Relaxed point defects in BiInB2O6 (R-3)

Each is one defect in a periodic cell, named by the atoms that it adds and removes. Nearby atoms may have rearranged, and its site needn't be the most stable one. Unless it was free, the lattice is the bulk crystal's, which may come from another functional.

One O vacancy (B26Bi13In13O77), relaxed in HSE06:
129
Lattice="-9.9337 2.8676 -5.4731 2.4834 -10.0366 -5.4731 -7.4503 -7.169 5.4731" pbc="T T T"
Bi -7.449 -7.08 -10.879
In -9.943 -8.604 -8.201
In -5 -8.587 -8.213
In -7.685 -4.088 -8.066
B -9.728 -3.041 -7.158
B -9.935 -11.469 -6.963
O -10.539 -10.244 -6.958
O -3.273 -8.315 -6.962
B -2.5 -7.177 -6.96
O -5.567 -10.23 -6.939
O -8.225 -8.326 -6.908
O -11.056 -7.291 -6.904
O -6.098 -7.265 -6.883
B -7.469 -7.174 -6.905
O -5.795 -3.968 -6.852
O -8.087 -5.952 -6.839
Bi -7.452 -10.048 -5.47
Bi -2.486 -10.042 -5.491
Bi -9.935 -5.785 -5.465
Bi -4.988 -5.71 -5.491
Bi -12.437 -10.045 -5.436
Bi -7.5 -1.43 -5.443
O 0.76 -7.521 -4.252
O -1.704 -11.762 -4.054
O -14.276 -9.797 -4.076
B -0.025 -8.626 -4.079
O -8.813 -4.148 -4.092
O -6.403 0.037 -4.14
O -11.917 -14.118 -4.023
B -7.458 -12.916 -4
O -3.811 -12.858 -4.016
O -8.826 -12.786 -4.008
O -11.697 -11.756 -3.995
O -6.656 -11.8 -4.047
O -4.367 -9.851 -4.048
O 0.585 -9.862 -4.033
O -9.35 -9.844 -4.044
B -9.936 -8.603 -3.998
B -4.965 -8.609 -4.009
O -11.304 -8.489 -4.007
O -6.337 -8.508 -4.028
O -1.395 -8.54 -4.025
O -9.15 -7.473 -4.025
O -4.195 -7.473 -4.029
O -14.094 -7.419 -4.027
O -1.861 -5.551 -3.98
O -11.816 -5.522 -3.958
O -6.851 -5.508 -4.015
B -12.433 -4.304 -3.971
B -7.444 -4.268 -4.002
B -2.46 -4.314 -3.959
O -3.83 -4.204 -4.013
O -11.672 -3.152 -3.996
O -6.671 -3.133 -3.99
O -9.318 -1.198 -3.981
O -4.382 -1.249 -4.039
B -9.95 0.022 -3.972
O -11.322 0.077 -3.999
O -9.207 1.175 -4.001
B -12.511 -12.871 -3.943
O -13.876 -12.735 -3.923
In -9.963 -11.46 -2.735
In -4.958 -11.484 -2.75
In -12.407 -7.159 -2.7
In -7.431 -7.156 -2.74
In -2.49 -7.185 -2.738
In -9.937 -2.878 -2.732
In -4.944 -2.879 -2.722
O -5.729 -15.496 -1.516
B -4.974 -14.352 -1.505
O -3.6 -14.44 -1.451
O -10.542 -13.107 -1.45
O -5.582 -13.118 -1.471
O -8.252 -11.137 -1.479
O -6.088 -10.136 -1.487
B -7.457 -10.021 -1.498
B -2.492 -10.043 -1.459
O -5.72 -6.87 -1.453
O -0.671 -6.939 -1.527
O -8.561 -5.806 -1.473
B -9.934 -5.735 -1.451
B -4.952 -5.732 -1.458
O -0.161 -4.632 -1.475
O -13.191 -2.573 -1.464
O -8.224 -2.567 -1.461
O -6.082 -1.53 -1.46
B -7.453 -1.431 -1.491
O -8.58 -14.459 -1.443
O -3.276 -11.168 -1.441
O -11.085 -10.126 -1.446
B -12.458 -10.015 -1.435
O -13.043 -8.767 -1.407
O -8.037 -8.771 -1.437
O -3.07 -8.794 -1.42
O -15.615 -6.853 -1.395
O -10.684 -6.887 -1.398
O -13.497 -5.781 -1.43
O -3.579 -5.832 -1.423
B -14.871 -5.698 -1.442
O -15.488 -4.477 -1.439
O -10.55 -4.505 -1.424
O -5.561 -4.501 -1.428
O -3.252 -2.594 -1.411
O -1.087 -1.597 -1.396
O -11.048 -1.545 -1.437
B -2.453 -1.47 -1.447
O -3.049 -0.227 -1.448
Bi -7.447 -12.912 -0.03
Bi -9.916 -8.637 0.004
Bi -4.976 -8.607 -0.001
Bi -12.446 -4.263 0.003
Bi -7.461 -4.3 -0.006
Bi -2.433 -4.319 0.024
B -4.931 -11.425 1.421
O -6.296 -11.319 1.377
B -12.459 -7.204 1.422
O -8.823 -7.069 1.418
O -3.869 -7.072 1.435
O -6.68 -6.021 1.425
O -9.371 -4.13 1.435
O -4.288 -4.112 1.358
B -4.924 -2.878 1.428
O -9.133 -10.349 1.514
O -6.84 -8.391 1.476
B -7.451 -7.161 1.471
O -11.734 -6.044 1.459
In -9.964 -5.763 2.721
In -4.973 -5.732 2.726
In -7.388 -10.041 2.755
